Relaxed structures: Pm-3m LaPb3(110) on I-42d CdGeAs2(110)

4 cells of LaPb3(110) on 3 of CdGeAs2(110), with [1-10] along [1-11]; the film is strained by +4.9% and −0.9% in the plane and −1.5% along its normal. The learned potential PET-MAD placed the film on the substrate, for up to three pairs of terminations. DFT then relaxed up to 6 Å on each side of the interface, with the rest of the substrate held and the rest of the film rigid, and the same atoms of each slab alone.

The interface (66 As, 33 Cd, 33 Ge, 16 La and 48 Pb atoms), relaxed in r2SCAN+rVV10:
196
Lattice="7.0349 0 0 1.0783 20.2467 0 0 0 50.4" pbc="T T F"
As 2.595 6.119 7.364
As 7.644 12.867 7.364
As 5.659 19.616 7.364
As 6.839 2.528 7.784
As 4.853 9.277 7.784
As 2.868 16.026 7.784
Cd 2.204 3.675 8.238
Cd 7.254 10.424 8.238
Cd 5.268 17.173 8.238
Ge 6.551 0.163 8.291
Ge 4.565 6.912 8.291
Ge 2.579 13.66 8.291
As 6.135 5.865 9.787
Cd 1.619 6.717 9.807
As 4.149 12.614 9.787
Cd 6.668 13.466 9.807
As 2.164 19.363 9.787
Cd 4.683 20.215 9.807
Ge 6.009 3.418 9.896
Ge 4.024 10.167 9.896
Ge 2.038 16.916 9.896
As 3.709 2.598 10.084
As 1.723 9.347 10.084
As 6.772 16.095 10.084
As 0.17 2.644 11.908
As 5.219 9.393 11.908
As 3.234 16.141 11.908
Cd 0.008 0.012 12.045
Ge 2.498 3.364 12.044
Cd 5.057 6.761 12.045
Ge 7.548 10.113 12.044
Cd 3.072 13.51 12.045
Ge 5.562 16.862 12.044
As 2.589 5.811 12.126
As 7.638 12.56 12.126
As 5.653 19.309 12.126
As 3.58 2.434 14.016
As 1.594 9.183 14.016
As 6.644 15.932 14.016
Ge 3.517 0 14.136
Cd 6.042 3.374 14.136
Ge 1.532 6.749 14.136
Cd 4.057 10.123 14.136
Ge 6.581 13.498 14.136
Cd 2.071 16.872 14.136
As 6.249 6.002 14.257
As 4.264 12.751 14.257
As 2.278 19.5 14.257
As 2.732 6.002 16.123
As 0.746 12.751 16.123
As 5.796 19.5 16.123
Ge 0 0 16.244
Cd 2.525 3.374 16.244
Ge 5.049 6.749 16.244
Cd 0.539 10.123 16.244
Ge 3.064 13.498 16.244
Cd 5.588 16.872 16.244
As 7.097 2.434 16.364
As 5.112 9.183 16.364
As 3.126 15.932 16.364
As 6.105 5.809 18.23
As 4.119 12.557 18.23
As 2.134 19.306 18.23
Cd 3.517 0 18.351
Ge 6.042 3.374 18.351
Cd 1.532 6.749 18.351
Ge 4.057 10.123 18.351
Cd 6.581 13.498 18.351
Ge 2.071 16.872 18.351
As 3.725 2.628 18.472
As 1.739 9.377 18.472
As 6.788 16.125 18.472
As 0.207 2.628 20.337
As 5.256 9.377 20.337
As 3.271 16.125 20.337
Cd 0 0 20.458
Ge 2.525 3.374 20.458
Cd 5.049 6.749 20.458
Ge 0.539 10.123 20.458
Cd 3.064 13.498 20.458
Ge 5.588 16.872 20.458
As 2.587 5.809 20.579
As 7.636 12.557 20.579
As 5.651 19.306 20.579
As 3.58 2.434 22.444
As 1.594 9.183 22.444
As 6.644 15.932 22.444
Ge 3.517 0 22.565
Cd 6.042 3.374 22.565
Ge 1.532 6.749 22.565
Cd 4.057 10.123 22.565
Ge 6.581 13.498 22.565
Cd 2.071 16.872 22.565
As 6.249 6.002 22.686
As 4.264 12.751 22.686
As 2.278 19.5 22.686
As 2.74 5.97 24.524
As 5.815 19.485 24.535
Ge 7.035 0.062 24.609
Cd 2.454 3.342 24.647
Cd 7.545 10.176 24.603
As 0.73 12.778 24.58
Cd 5.489 16.867 24.606
Ge 5.059 6.742 24.692
Ge 3.069 13.488 24.671
As 5.133 9.182 24.802
As 3.042 15.916 24.805
As 7.003 2.488 24.87
As 2.279 19.261 26.443
Cd 1.507 6.76 26.703
As 4.188 12.574 26.655
Ge 1.86 16.864 26.729
As 6.032 5.81 26.754
As 1.798 9.385 26.755
Ge 4.111 10.117 26.819
As 3.553 2.595 26.902
Ge 5.877 3.336 26.911
Cd 6.662 13.54 26.88
As 6.554 16.18 26.895
Cd 4.774 20.22 26.861
Cd 6.802 0.122 28.209
Cd 2.779 13.686 28.545
Cd 4.575 6.804 28.759
Ge 0.933 10.118 28.844
As 5.259 9.421 28.891
As 2.91 16.358 28.855
As 6.989 2.675 29.023
Ge 2.449 3.112 29.067
As 2.087 5.622 29.063
Ge 5.454 16.791 29.064
As 7.5 12.635 29.221
As 5.651 19.284 29.205
Pb 2.775 0.574 30.886
La 7.705 15.261 30.964
Pb 3.475 10.303 31.07
La 7.114 5.195 31.231
Pb 3.759 5.443 31.334
La 6.362 0.314 31.425
Pb 4.185 15.183 31.417
La 7.032 10.531 31.487
Pb 1.746 7.866 32.811
Pb 5.209 7.933 32.841
Pb 5.685 17.935 32.809
Pb 2.224 17.953 32.786
Pb 4.762 2.75 32.939
Pb 2.07 12.914 32.975
Pb 1.297 2.742 33.053
Pb 5.497 12.941 33.052
La 2.966 0.227 34.624
Pb 6.721 5.304 34.643
Pb 7.362 15.517 34.598
Pb 6.486 0.206 34.707
La 3.179 5.324 34.666
La 3.501 10.348 34.715
Pb 7.048 10.295 34.777
La 3.816 15.5 34.751
Pb 1.359 2.788 36.341
Pb 4.877 2.788 36.341
Pb 1.629 7.85 36.341
Pb 5.146 7.85 36.341
Pb 1.898 12.912 36.341
Pb 5.416 12.912 36.341
Pb 2.168 17.974 36.341
Pb 5.685 17.974 36.341
Pb 2.983 0.258 38.055
La 6.501 0.258 38.055
Pb 3.253 5.319 38.055
La 6.77 5.319 38.055
Pb 3.522 10.381 38.055
La 7.04 10.381 38.055
Pb 3.792 15.443 38.055
La 7.309 15.443 38.055
Pb 1.349 2.8 39.78
Pb 4.902 2.783 39.785
Pb 5.171 7.845 39.785
Pb 1.618 7.861 39.78
Pb 1.888 12.923 39.78
Pb 5.441 12.906 39.785
Pb 2.158 17.985 39.78
Pb 5.71 17.968 39.785
La 2.982 0.263 41.391
La 3.252 5.324 41.391
La 3.522 10.386 41.391
La 3.791 15.448 41.391
Pb 6.507 0.256 41.731
Pb 6.777 5.318 41.731
Pb 7.047 10.38 41.731
Pb 7.316 15.441 41.731
Pb 1.276 2.768 43.091
Pb 4.981 2.817 43.095
Pb 1.545 7.83 43.091
Pb 5.25 7.879 43.095
Pb 1.815 12.892 43.091
Pb 5.52 12.94 43.095
Pb 2.084 17.953 43.091
Pb 5.789 18.002 43.095

The strained slab of Pm-3m LaPb3(110) alone (16 La and 48 Pb atoms), relaxed in r2SCAN+rVV10:
64
Lattice="7.0349 0 0 1.0783 20.2467 0 0 0 25.6" pbc="T T F"
Pb 2.953 0.253 6.871
Pb 3.228 5.321 6.871
Pb 3.494 10.377 6.871
Pb 3.766 15.443 6.871
La 6.469 0.253 7.243
La 6.74 5.316 7.243
La 7.009 10.377 7.242
La 7.279 15.439 7.243
Pb 1.427 2.747 8.514
Pb 4.748 2.822 8.511
Pb 1.698 7.811 8.515
Pb 5.017 7.882 8.513
Pb 1.967 12.871 8.514
Pb 5.287 12.945 8.511
Pb 2.237 17.934 8.515
Pb 5.556 18.005 8.513
La 2.964 0.258 10.403
Pb 6.481 0.257 10.438
La 3.228 5.315 10.403
Pb 6.745 5.316 10.438
La 3.503 10.381 10.403
Pb 7.019 10.38 10.438
La 3.767 15.438 10.403
Pb 7.285 15.44 10.438
Pb 1.338 2.787 12.034
Pb 4.856 2.787 12.034
Pb 1.608 7.848 12.034
Pb 5.125 7.848 12.034
Pb 1.877 12.91 12.034
Pb 5.395 12.91 12.034
Pb 2.147 17.972 12.034
Pb 5.664 17.972 12.034
Pb 2.962 0.256 13.748
La 6.48 0.256 13.748
Pb 3.232 5.318 13.748
La 6.749 5.318 13.748
Pb 3.501 10.379 13.748
La 7.019 10.379 13.748
Pb 3.771 15.441 13.748
La 7.288 15.441 13.748
Pb 1.328 2.798 15.473
Pb 4.881 2.781 15.479
Pb 5.15 7.843 15.479
Pb 1.597 7.86 15.473
Pb 1.867 12.921 15.473
Pb 5.42 12.905 15.479
Pb 2.137 17.983 15.473
Pb 5.689 17.966 15.479
La 2.962 0.261 17.084
La 3.231 5.323 17.084
La 3.501 10.384 17.084
La 3.77 15.446 17.084
Pb 6.486 0.255 17.424
Pb 6.756 5.316 17.424
Pb 7.026 10.378 17.424
Pb 7.295 15.44 17.424
Pb 1.255 2.766 18.784
Pb 4.96 2.815 18.788
Pb 1.524 7.828 18.784
Pb 5.229 7.877 18.788
Pb 1.794 12.89 18.784
Pb 5.499 12.939 18.788
Pb 2.063 17.951 18.784
Pb 5.769 18 18.788

The interface (66 As, 33 Cd, 33 Ge, 16 La and 48 Pb atoms), relaxed in r2SCAN+rVV10:
196
Lattice="7.0349 0 0 1.0783 20.2467 0 0 0 50.4" pbc="T T F"
As 2.595 6.119 7.137
As 7.644 12.867 7.137
As 5.659 19.616 7.137
As 6.839 2.528 7.556
As 4.853 9.277 7.556
As 2.868 16.026 7.556
Cd 2.204 3.675 8.011
Cd 7.254 10.424 8.011
Cd 5.268 17.173 8.011
Ge 6.551 0.163 8.063
Ge 4.565 6.912 8.063
Ge 2.579 13.66 8.063
As 6.135 5.865 9.559
Cd 1.619 6.717 9.579
As 4.149 12.614 9.559
Cd 6.668 13.466 9.579
As 2.164 19.363 9.559
Cd 4.683 20.215 9.579
Ge 6.009 3.418 9.668
Ge 4.024 10.167 9.668
Ge 2.038 16.916 9.668
As 3.709 2.598 9.856
As 1.723 9.347 9.856
As 6.772 16.095 9.856
As 0.17 2.644 11.681
As 5.219 9.393 11.681
As 3.234 16.141 11.681
Cd 0.008 0.012 11.817
Ge 2.498 3.364 11.816
Cd 5.057 6.761 11.817
Ge 7.548 10.113 11.816
Cd 3.072 13.51 11.817
Ge 5.562 16.862 11.816
As 2.589 5.811 11.898
As 7.638 12.56 11.898
As 5.653 19.309 11.898
As 3.58 2.434 13.788
As 1.594 9.183 13.788
As 6.644 15.932 13.788
Ge 3.517 0 13.909
Cd 6.042 3.374 13.909
Ge 1.532 6.749 13.909
Cd 4.057 10.123 13.909
Ge 6.581 13.498 13.909
Cd 2.071 16.872 13.909
As 6.249 6.002 14.03
As 4.264 12.751 14.03
As 2.278 19.5 14.03
As 2.732 6.002 15.895
As 0.746 12.751 15.895
As 5.796 19.5 15.895
Ge 0 0 16.016
Cd 2.525 3.374 16.016
Ge 5.049 6.749 16.016
Cd 0.539 10.123 16.016
Ge 3.064 13.498 16.016
Cd 5.588 16.872 16.016
As 7.097 2.434 16.137
As 5.112 9.183 16.137
As 3.126 15.932 16.137
As 6.105 5.809 18.002
As 4.119 12.557 18.002
As 2.134 19.306 18.002
Cd 3.517 0 18.123
Ge 6.042 3.374 18.123
Cd 1.532 6.749 18.123
Ge 4.057 10.123 18.123
Cd 6.581 13.498 18.123
Ge 2.071 16.872 18.123
As 3.725 2.628 18.244
As 1.739 9.377 18.244
As 6.788 16.125 18.244
As 0.207 2.628 20.11
As 5.256 9.377 20.11
As 3.271 16.125 20.11
Cd 0 0 20.23
Ge 2.525 3.374 20.23
Cd 5.049 6.749 20.23
Ge 0.539 10.123 20.23
Cd 3.064 13.498 20.23
Ge 5.588 16.872 20.23
As 2.587 5.809 20.351
As 7.636 12.557 20.351
As 5.651 19.306 20.351
As 3.58 2.434 22.217
As 1.594 9.183 22.217
As 6.644 15.932 22.217
Ge 3.517 0 22.338
Cd 6.042 3.374 22.338
Ge 1.532 6.749 22.338
Cd 4.057 10.123 22.338
Ge 6.581 13.498 22.338
Cd 2.071 16.872 22.338
As 6.249 6.002 22.458
As 4.264 12.751 22.458
As 2.278 19.5 22.458
Cd 2.428 3.414 24.347
As 2.732 6.03 24.323
As 0.736 12.724 24.316
As 5.843 19.461 24.286
Ge 5.065 6.764 24.439
Ge 3.044 13.499 24.405
Ge 0.031 0.019 24.457
Cd 0.588 10.087 24.501
As 3.126 15.931 24.519
Cd 5.596 16.841 24.463
As 7.027 2.453 24.615
As 5.128 9.198 24.579
As 6.134 5.798 26.402
As 4.107 12.593 26.392
As 2.2 19.326 26.436
As 3.592 2.539 26.509
Ge 2.034 16.876 26.482
Ge 5.899 3.354 26.602
Cd 1.605 6.781 26.578
Ge 4.031 10.134 26.55
Cd 6.616 13.513 26.55
Cd 4.74 20.123 26.57
As 6.75 16.136 26.715
As 1.71 9.435 26.826
Cd 2.596 13.512 28.364
As 3.362 16.077 28.367
Ge 2.318 3.303 28.453
Cd 0.013 0.064 28.65
As 5.342 9.453 28.56
As 6.939 2.782 28.748
As 2.738 5.699 28.748
Cd 5.179 6.724 28.691
Ge 0.664 10.365 28.88
Ge 5.788 16.671 28.928
As 5.674 19.178 28.862
As 7.172 12.754 29.027
Pb 3.665 1.59 30.136
Pb 4.186 11.696 30.104
Pb 1.513 17.118 30.129
Pb 0.671 6.64 30.272
Pb 2.15 9.344 31.208
Pb 2.87 19.72 31.439
La 5.628 4.115 31.511
La 6.287 14.391 31.474
La 5.727 9.1 31.597
Pb 2.72 14.416 31.583
Pb 2.04 4.064 31.72
La 6.418 19.37 31.715
Pb 0.847 11.762 33.126
Pb 3.843 6.64 33.23
Pb 4.409 16.828 33.197
Pb 0.292 1.675 33.255
Pb 4.402 11.824 33.338
Pb 0.363 6.618 33.42
Pb 0.988 16.776 33.385
Pb 3.828 1.71 33.48
Pb 5.571 4.214 35.028
La 2.326 9.239 35.023
Pb 5.831 9.226 35.017
Pb 6.139 14.316 34.995
La 2.612 14.269 35.108
La 2.878 19.342 35.054
Pb 6.388 19.324 35.114
La 2.074 4.177 35.16
Pb 0.209 1.653 36.765
Pb 3.727 1.653 36.765
Pb 0.479 6.715 36.765
Pb 3.996 6.715 36.765
Pb 0.749 11.776 36.765
Pb 4.266 11.776 36.765
Pb 1.018 16.838 36.765
Pb 4.536 16.838 36.765
Pb 2.082 4.198 38.416
La 5.616 4.184 38.442
La 5.886 9.246 38.442
Pb 2.352 9.259 38.416
Pb 2.622 14.321 38.416
La 6.155 14.308 38.442
Pb 2.891 19.383 38.416
La 6.425 19.369 38.442
Pb 3.919 1.629 40.21
Pb 0.247 1.701 40.177
Pb 4.189 6.69 40.21
Pb 0.516 6.762 40.177
Pb 0.786 11.824 40.177
Pb 4.458 11.752 40.21
Pb 4.728 16.814 40.21
Pb 1.055 16.886 40.177
La 2.11 4.216 41.708
La 2.38 9.277 41.708
La 2.65 14.339 41.708
La 2.919 19.401 41.708
Pb 5.568 4.186 42.246
Pb 5.838 9.248 42.246
Pb 6.107 14.31 42.246
Pb 6.377 19.371 42.246
Pb 3.656 1.686 43.325
Pb 3.926 6.748 43.325
Pb 4.195 11.81 43.325
Pb 4.465 16.871 43.325

The strained slab of Pm-3m LaPb3(110) alone (16 La and 48 Pb atoms), relaxed in r2SCAN+rVV10:
64
Lattice="7.0349 0 0 1.0783 20.2467 0 0 0 26.88" pbc="T T F"
Pb 0.3 1.73 6.873
Pb 0.57 6.79 6.872
Pb 0.841 11.853 6.873
Pb 1.108 16.912 6.873
Pb 2.073 4.237 8.029
Pb 2.343 9.298 8.034
Pb 2.612 14.36 8.03
Pb 2.88 19.421 8.034
La 5.533 4.195 8.396
La 5.806 9.257 8.396
La 6.072 14.319 8.396
La 6.343 19.38 8.396
Pb 0.232 1.561 9.977
Pb 0.503 6.622 9.976
Pb 0.773 11.685 9.977
Pb 1.042 16.746 9.977
Pb 3.711 1.654 10.062
Pb 3.982 6.716 10.063
Pb 4.251 11.777 10.062
Pb 4.52 16.839 10.063
Pb 5.52 4.155 11.738
Pb 5.79 9.217 11.738
Pb 6.06 14.278 11.738
Pb 6.329 19.34 11.738
La 2.006 4.147 11.762
La 2.275 9.209 11.762
La 2.545 14.271 11.762
La 2.814 19.332 11.762
Pb 0.173 1.637 13.45
Pb 3.69 1.637 13.45
Pb 0.443 6.699 13.45
Pb 3.96 6.699 13.45
Pb 0.712 11.761 13.45
Pb 4.23 11.761 13.45
Pb 0.982 16.822 13.45
Pb 4.499 16.822 13.45
Pb 2.046 4.182 15.101
La 5.58 4.169 15.128
Pb 2.316 9.244 15.101
La 5.849 9.23 15.128
Pb 2.585 14.306 15.101
La 6.119 14.292 15.128
Pb 2.855 19.367 15.101
La 6.389 19.354 15.128
Pb 3.883 1.613 16.896
Pb 0.21 1.685 16.863
Pb 0.48 6.747 16.863
Pb 4.152 6.675 16.896
Pb 4.422 11.736 16.896
Pb 0.75 11.808 16.863
Pb 4.691 16.798 16.896
Pb 1.019 16.87 16.863
La 2.074 4.2 18.394
La 2.344 9.262 18.394
La 2.613 14.323 18.394
La 2.883 19.385 18.394
Pb 5.532 4.171 18.932
Pb 5.801 9.232 18.932
Pb 6.071 14.294 18.932
Pb 6.34 19.356 18.932
Pb 3.619 1.671 20.011
Pb 3.889 6.732 20.011
Pb 4.159 11.794 20.011
Pb 4.428 16.856 20.011

The interface (66 As, 33 Cd, 33 Ge, 16 La and 48 Pb atoms), relaxed in r2SCAN+rVV10:
196
Lattice="7.0349 0 0 1.0783 20.2467 0 0 0 50.4" pbc="T T F"
As 2.595 6.119 7.248
As 7.644 12.867 7.248
As 5.659 19.616 7.248
As 6.839 2.528 7.668
As 4.853 9.277 7.668
As 2.868 16.026 7.668
Cd 2.204 3.675 8.122
Cd 7.254 10.424 8.122
Cd 5.268 17.173 8.122
Ge 6.551 0.163 8.175
Ge 4.565 6.912 8.175
Ge 2.579 13.66 8.175
As 6.135 5.865 9.671
Cd 1.619 6.717 9.691
As 4.149 12.614 9.671
Cd 6.668 13.466 9.691
As 2.164 19.363 9.671
Cd 4.683 20.215 9.691
Ge 6.009 3.418 9.78
Ge 4.024 10.167 9.78
Ge 2.038 16.916 9.78
As 3.709 2.598 9.968
As 1.723 9.347 9.968
As 6.772 16.095 9.968
As 0.17 2.644 11.792
As 5.219 9.393 11.792
As 3.234 16.141 11.792
Cd 0.008 0.012 11.929
Ge 2.498 3.364 11.928
Cd 5.057 6.761 11.929
Ge 7.548 10.113 11.928
Cd 3.072 13.51 11.929
Ge 5.562 16.862 11.928
As 2.589 5.811 12.01
As 7.638 12.56 12.01
As 5.653 19.309 12.01
As 3.58 2.434 13.899
As 1.594 9.183 13.899
As 6.644 15.932 13.899
Ge 3.517 0 14.02
Cd 6.042 3.374 14.02
Ge 1.532 6.749 14.02
Cd 4.057 10.123 14.02
Ge 6.581 13.498 14.02
Cd 2.071 16.872 14.02
As 6.249 6.002 14.141
As 4.264 12.751 14.141
As 2.278 19.5 14.141
As 2.732 6.002 16.007
As 0.746 12.751 16.007
As 5.796 19.5 16.007
Ge 0 0 16.128
Cd 2.525 3.374 16.128
Ge 5.049 6.749 16.128
Cd 0.539 10.123 16.128
Ge 3.064 13.498 16.128
Cd 5.588 16.872 16.128
As 7.097 2.434 16.248
As 5.112 9.183 16.248
As 3.126 15.932 16.248
As 6.105 5.809 18.114
As 4.119 12.557 18.114
As 2.134 19.306 18.114
Cd 3.517 0 18.235
Ge 6.042 3.374 18.235
Cd 1.532 6.749 18.235
Ge 4.057 10.123 18.235
Cd 6.581 13.498 18.235
Ge 2.071 16.872 18.235
As 3.725 2.628 18.355
As 1.739 9.377 18.355
As 6.788 16.125 18.355
As 0.207 2.628 20.221
As 5.256 9.377 20.221
As 3.271 16.125 20.221
Cd 0 0 20.342
Ge 2.525 3.374 20.342
Cd 5.049 6.749 20.342
Ge 0.539 10.123 20.342
Cd 3.064 13.498 20.342
Ge 5.588 16.872 20.342
As 2.587 5.809 20.463
As 7.636 12.557 20.463
As 5.651 19.306 20.463
As 3.58 2.434 22.328
As 1.594 9.183 22.328
As 6.644 15.932 22.328
Ge 3.517 0 22.449
Cd 6.042 3.374 22.449
Ge 1.532 6.749 22.449
Cd 4.057 10.123 22.449
Ge 6.581 13.498 22.449
Cd 2.071 16.872 22.449
As 6.249 6.002 22.57
As 4.264 12.751 22.57
As 2.278 19.5 22.57
As 0.774 12.719 24.39
As 5.796 19.472 24.412
Cd 2.508 3.413 24.502
As 2.705 6.028 24.487
Ge 5.046 6.753 24.547
Cd 7.528 10.107 24.524
Ge 3.072 13.526 24.531
Cd 5.546 16.834 24.568
Ge 1.083 20.22 24.556
As 7.113 2.413 24.666
As 5.074 9.184 24.664
As 3.062 15.953 24.761
As 6.144 5.807 26.531
As 4.184 12.561 26.459
As 2.156 19.247 26.527
Cd 3.508 0.04 26.588
Ge 6.033 3.379 26.612
Ge 3.94 10.142 26.596
Cd 6.643 13.543 26.57
As 3.722 2.664 26.707
As 1.653 9.35 26.749
Cd 1.595 6.72 26.843
As 6.69 16.124 26.836
Ge 2.004 16.793 26.832
Cd 4.609 6.735 28.428
Cd 6.896 0.085 28.545
As 5.208 9.345 28.493
Cd 2.933 13.592 28.496
As 0.277 2.675 28.588
Ge 2.596 3.511 28.676
Ge 7.546 10.14 28.754
As 7.593 12.54 28.799
As 5.572 19.206 28.772
As 3.115 16.225 28.976
Ge 5.578 16.768 28.951
As 2.314 5.903 29.316
Pb 4.228 9.137 31.141
Pb 3.733 3.529 31.206
Pb 6.848 3.693 31.179
Pb 0.616 8.869 31.219
Pb 4.337 13.646 31.239
Pb 7.891 19.137 31.238
Pb 4.276 19.343 31.155
Pb 7.458 13.687 31.293
Pb 5.978 16.498 31.838
Pb 5.593 6.445 32.487
La 2.07 6.193 32.611
La 2.478 16.363 32.553
Pb 5.264 1.163 32.776
Pb 5.96 11.285 32.797
La 2.393 11.397 33.019
La 1.727 1.349 33.058
Pb 4.302 13.998 34.507
Pb 0.207 3.901 34.63
Pb 3.91 8.721 34.624
Pb 0.526 8.758 34.619
Pb 1.059 18.896 34.561
Pb 4.488 18.886 34.602
Pb 3.677 3.839 34.66
Pb 0.889 13.993 34.701
Pb 1.849 1.254 36.285
La 5.366 1.254 36.285
Pb 2.118 6.316 36.285
La 5.636 6.316 36.285
Pb 2.388 11.377 36.285
La 5.905 11.377 36.285
Pb 2.657 16.439 36.285
La 6.175 16.439 36.285
Pb 0.225 3.785 37.999
Pb 3.742 3.785 37.999
Pb 0.494 8.846 37.999
Pb 4.012 8.846 37.999
Pb 0.764 13.908 37.999
Pb 4.281 13.908 37.999
Pb 1.033 18.97 37.999
Pb 4.551 18.97 37.999
La 1.844 1.25 39.65
Pb 5.371 1.258 39.556
La 2.114 6.312 39.65
Pb 5.64 6.32 39.556
La 2.384 11.374 39.65
Pb 5.91 11.382 39.556
La 2.653 16.436 39.65
Pb 6.179 16.443 39.556
Pb 0.349 3.755 41.542
Pb 3.602 3.807 41.538
Pb 0.618 8.817 41.542
Pb 3.871 8.869 41.538
Pb 0.888 13.879 41.542
Pb 4.141 13.931 41.538
Pb 1.157 18.94 41.542
Pb 4.41 18.992 41.538
La 5.358 1.253 42.736
La 5.627 6.315 42.736
La 5.897 11.376 42.736
La 6.166 16.438 42.736
Pb 1.847 1.254 43.218
Pb 2.116 6.316 43.218
Pb 2.386 11.377 43.218
Pb 2.656 16.439 43.218

The strained slab of Pm-3m LaPb3(110) alone (16 La and 48 Pb atoms), relaxed in r2SCAN+rVV10:
64
Lattice="7.0349 0 0 1.0783 20.2467 0 0 0 25.6" pbc="T T F"
Pb 7.142 3.732 6.825
Pb 3.928 3.793 6.817
Pb 7.415 8.793 6.827
Pb 4.196 8.854 6.818
Pb 4.464 13.917 6.819
Pb 7.684 13.853 6.826
Pb 7.949 18.917 6.823
Pb 4.735 18.978 6.82
Pb 5.399 1.231 8.248
Pb 5.668 6.292 8.248
Pb 5.938 11.355 8.248
Pb 6.207 16.416 8.248
La 1.881 1.232 8.511
La 2.15 6.294 8.511
La 2.421 11.355 8.511
La 2.69 16.417 8.511
Pb 3.76 3.745 10.155
Pb 0.269 3.78 10.158
Pb 0.539 8.842 10.158
Pb 4.03 8.807 10.155
Pb 0.809 13.903 10.157
Pb 4.3 13.87 10.155
Pb 4.568 18.931 10.156
Pb 1.078 18.965 10.157
Pb 1.879 1.232 11.856
La 5.396 1.232 11.856
Pb 2.148 6.293 11.856
La 5.666 6.293 11.856
Pb 2.418 11.355 11.856
La 5.935 11.355 11.856
Pb 2.687 16.417 11.856
La 6.205 16.417 11.856
Pb 0.255 3.763 13.571
Pb 3.772 3.763 13.571
Pb 0.524 8.824 13.571
Pb 4.042 8.824 13.571
Pb 0.794 13.886 13.571
Pb 4.311 13.886 13.571
Pb 1.063 18.948 13.571
Pb 4.581 18.948 13.571
Pb 5.401 1.236 15.127
Pb 5.67 6.298 15.127
Pb 5.94 11.36 15.127
Pb 6.21 16.421 15.127
La 1.875 1.228 15.221
La 2.144 6.29 15.221
La 2.414 11.352 15.221
La 2.683 16.413 15.221
Pb 0.379 3.733 17.114
Pb 3.632 3.785 17.11
Pb 0.648 8.795 17.114
Pb 3.901 8.847 17.11
Pb 0.918 13.856 17.114
Pb 4.171 13.908 17.11
Pb 1.188 18.918 17.114
Pb 4.441 18.97 17.11
La 5.388 1.231 18.307
La 5.657 6.292 18.307
La 5.927 11.354 18.307
La 6.197 16.416 18.307
Pb 1.877 1.232 18.79
Pb 2.147 6.293 18.79
Pb 2.416 11.355 18.79
Pb 2.686 16.417 18.79
